Relaxed structures: In0.5Ga0.5As/In0.1875Al0.0625Ga0.75As0.75Sb0.25 on InP(001)

Each layer is strained to the substrate's lattice, and an alloy is one quasirandom cell.

Bulk In0.1875Al0.0625Ga0.75As0.75Sb0.25, strained in its (001) plane (1 Al, 12 As, 12 Ga, 3 In and 4 Sb atoms), relaxed in r2SCAN+rVV10:
32
Lattice="8.3226 0 0 0 8.3226 0 0 0 11.6214" pbc="T T T"
In 0.014 0.075 0.781
Ga 4.142 0.093 0.769
Al 0.03 4.079 0.797
Ga 4.13 4.072 0.778
As 6.212 4.202 2.099
As 2.112 4.114 2.181
As 6.128 8.272 2.206
As 2.186 0.045 2.285
Ga 2.194 6.197 3.546
Ga 6.106 6.206 3.556
Ga 2.128 2.131 3.66
In 6.205 2.11 3.684
Sb 8.321 6.15 4.979
As 0.112 2.202 5.053
As 4.135 6.208 5.081
As 4.053 2.1 5.166
In 0.114 0.093 6.534
Ga 4.135 4.148 6.536
Ga 4.061 8.321 6.469
Ga 0.021 4.087 6.601
As 6.214 4.097 7.939
Sb 6.145 0.034 8.037
As 2.107 4.135 7.967
As 2.198 0.04 8.067
Ga 2.121 6.221 9.288
Ga 6.209 6.106 9.352
Ga 2.132 2.125 9.472
Ga 6.199 2.19 9.537
As 0.015 2.19 10.844
Sb 0.029 6.146 10.811
As 4.151 2.11 10.948
Sb 4.136 6.219 10.92

A superlattice of the two layers (2 Al, 43 As, 29 Ga, 17 In and 5 Sb atoms), relaxed in r2SCAN:
96
Lattice="8.3226 0 0 0 8.3226 0 0 0 34.9821" pbc="T T T"
Ga 4.156 4.196 0.631
Ga 4.162 8.272 0.63
Ga 0.001 4.133 0.671
In 8.317 0.037 0.755
As 2.09 4.18 1.996
As 6.226 4.228 2.032
As 2.22 8.308 2.121
As 6.099 8.234 2.161
In 2.149 2.125 3.614
In 6.177 2.112 3.61
In 2.113 6.201 3.64
Ga 6.195 6.191 3.551
As 8.188 6.237 4.99
As 0 2.073 5.097
As 4.285 6.129 5.119
As 4.165 2.189 5.269
In 8.28 4.191 6.622
In 4.201 8.278 6.648
In 8.27 8.282 6.626
Ga 4.207 4.206 6.652
As 2.18 4.27 8.044
As 6.142 4.164 8.167
As 2.069 8.211 8.155
As 6.242 0.005 8.279
In 2.11 2.113 9.56
Ga 6.2 2.119 9.585
Ga 2.113 6.205 9.554
Ga 6.21 6.212 9.571
As 8.322 6.132 10.87
As 8.212 2.193 10.979
As 4.162 6.243 10.981
As 4.261 2.073 11.088
Ga 4.19 4.191 12.385
Ga 8.277 4.201 12.388
Ga 4.202 8.285 12.421
In 8.283 8.287 12.372
As 2.081 4.157 13.676
As 2.165 0.009 13.781
As 6.221 4.27 13.815
As 6.159 8.207 13.916
In 2.103 2.118 15.318
In 6.22 2.106 15.322
In 2.108 6.21 15.289
Ga 6.194 6.206 15.357
As 8.243 6.145 16.741
As 4.22 6.237 16.849
As 4.162 2.079 16.93
As 8.322 2.177 16.876
Ga 4.168 4.177 18.228
Al 8.313 4.207 18.25
In 0.004 8.275 18.277
Ga 4.157 8.308 18.261
As 2.111 4.183 19.604
As 6.212 4.249 19.597
As 6.129 8.235 19.711
As 2.19 8.316 19.756
Ga 2.129 2.147 21.064
In 6.208 2.115 21.128
Ga 2.197 6.191 21.059
Ga 6.101 6.206 21.087
As 0.123 2.209 22.493
Sb 0.003 6.151 22.486
As 4.046 2.105 22.606
As 4.13 6.21 22.594
Ga 4.059 0.016 23.948
In 0.12 0.114 24.006
Ga 4.135 4.137 24.014
Ga 0.028 4.076 24.076
As 2.109 4.128 25.446
As 6.218 4.091 25.416
As 2.198 0.049 25.548
Sb 6.15 0.042 25.516
Ga 6.212 6.103 26.833
Ga 2.123 6.22 26.762
Ga 2.133 2.128 26.954
Ga 6.203 2.195 27.021
As 0.022 2.196 28.325
Sb 0.037 6.141 28.296
As 4.149 2.118 28.425
Sb 4.133 6.215 28.407
In 0.021 0.081 29.876
Ga 4.142 0.105 29.863
Al 0.045 4.074 29.911
Ga 4.118 4.064 29.897
As 6.219 4.191 31.191
As 2.112 4.096 31.336
As 6.131 8.286 31.288
As 2.192 0.061 31.386
Ga 2.204 6.225 32.646
Ga 6.115 6.21 32.612
Ga 2.131 2.098 32.839
In 6.216 2.109 32.79
Sb 8.312 6.185 34.043
As 4.167 6.222 34.144
As 0.084 2.156 34.226
As 4.1 2.083 34.324
